Relaxed crystal structures

Ta4BC3 (Pm-3m), relaxed in r2SCAN:
{"group": "Pm-3m", "cell": {"a": 4.49}, "sites": [["Ta", "1a", 0, 0, 0], ["Ta", "3c", 0, 0.5, 0.5], ["B", "1b", 0.5, 0.5, 0.5], ["C", "3d", 0.5, 0, 0]]}
